Relaxed structures from a DFT study of the aqueous cleavage of the Si-Ge bond of Si(SiH3)2(OH)-GeH3 (a cluster model of SiGe) by OH⁻; 3 further explicit waters

They can include metastable forms and fragments. Learned potentials proposed many of the starting structures.

The reactants' complex (1 Ge, 17 H, 5 O and 3 Si atoms, charge -1, singlet), relaxed in B3LYP-D4 in a continuum of water:
26
pbc="F F F"
O -0.714 -0.027 -0.11
Si 0.844 0.202 -0.497
Si 1.8 2.058 0.603
Si 1.178 0.538 -2.808
Ge 2.201 -1.697 0.1
O -2.547 -0.578 3.174
O -2.494 0.031 -2.074
O -1.854 1.634 1.585
O -1.406 -2.22 1.19
H -2.377 0.266 2.699
H 3.232 2.213 0.218
H 1.749 1.911 2.085
H 1.108 3.333 0.262
H 0.689 -0.616 -3.614
H 2.63 0.706 -3.106
H 0.479 1.755 -3.31
H 2.075 -2.044 1.605
H 3.705 -1.46 -0.182
H 1.795 -2.973 -0.679
H -2.169 -1.249 2.561
H -2.396 -0.81 -2.544
H -1.818 -0.011 -1.336
H -1.425 1.03 0.903
H -2.591 2.056 1.119
H -0.585 -2.642 1.482
H -1.111 -1.408 0.675

The products' complex (1 Ge, 17 H, 5 O and 3 Si atoms, charge -1, singlet), relaxed in B3LYP-D4 in a continuum of water:
26
pbc="F F F"
O 0.266 -1.455 -0.343
Si 0.7 -0.488 0.953
Si 0.44 -1.804 2.908
Si 2.996 -0.065 0.571
Ge -0.441 0.814 -3.037
O -0.16 0.859 1.089
O -2.728 0.681 0.684
O 0.796 3.067 0.02
O -2.463 -1.731 -0.555
H -0.703 -1.621 -0.451
H 0.893 -1.088 4.137
H 1.203 -3.086 2.86
H -0.992 -2.169 3.132
H 3.242 0.622 -0.73
H 3.569 0.803 1.639
H 3.805 -1.319 0.559
H 0.958 1.1 -2.468
H -0.644 1.649 -4.317
H -0.563 -0.678 -3.388
H -1.514 1.196 -2.008
H -2.942 1.355 0.021
H -2.718 -1.642 -1.486
H -1.732 0.786 0.851
H 0.427 2.217 0.415
H -2.664 -0.847 -0.148
H 0.968 2.844 -0.907

An intermediate (1 Ge, 17 H, 5 O and 3 Si atoms, charge -1, singlet), relaxed in B3LYP-D4 in a continuum of water:
26
pbc="F F F"
O -0.655 1.285 -0.377
Si -0.52 -0.002 -1.425
Si 1.747 -0.624 -1.642
Si -1.503 0.648 -3.457
Ge 2.011 1.691 1.504
O -1.406 -1.295 -0.899
O -0.392 -0.733 3.024
O -2.297 0.886 1.834
O -0.352 -2.682 1.135
H 0.166 1.485 0.185
H 1.855 -1.654 -2.715
H 2.604 0.526 -2.034
H 2.29 -1.222 -0.393
H -1.436 -0.451 -4.458
H -2.934 1.014 -3.264
H -0.795 1.829 -4.02
H 2.031 0.637 2.717
H 2.348 2.951 2.426
H 3.523 1.408 1.079
H -3.06 0.35 1.568
H 0.436 -0.226 2.921
H -0.312 -2.002 1.858
H -1.09 -0.143 2.648
H -1.806 1.059 0.997
H 0.573 -2.897 0.939
H -1.027 -1.84 -0.152
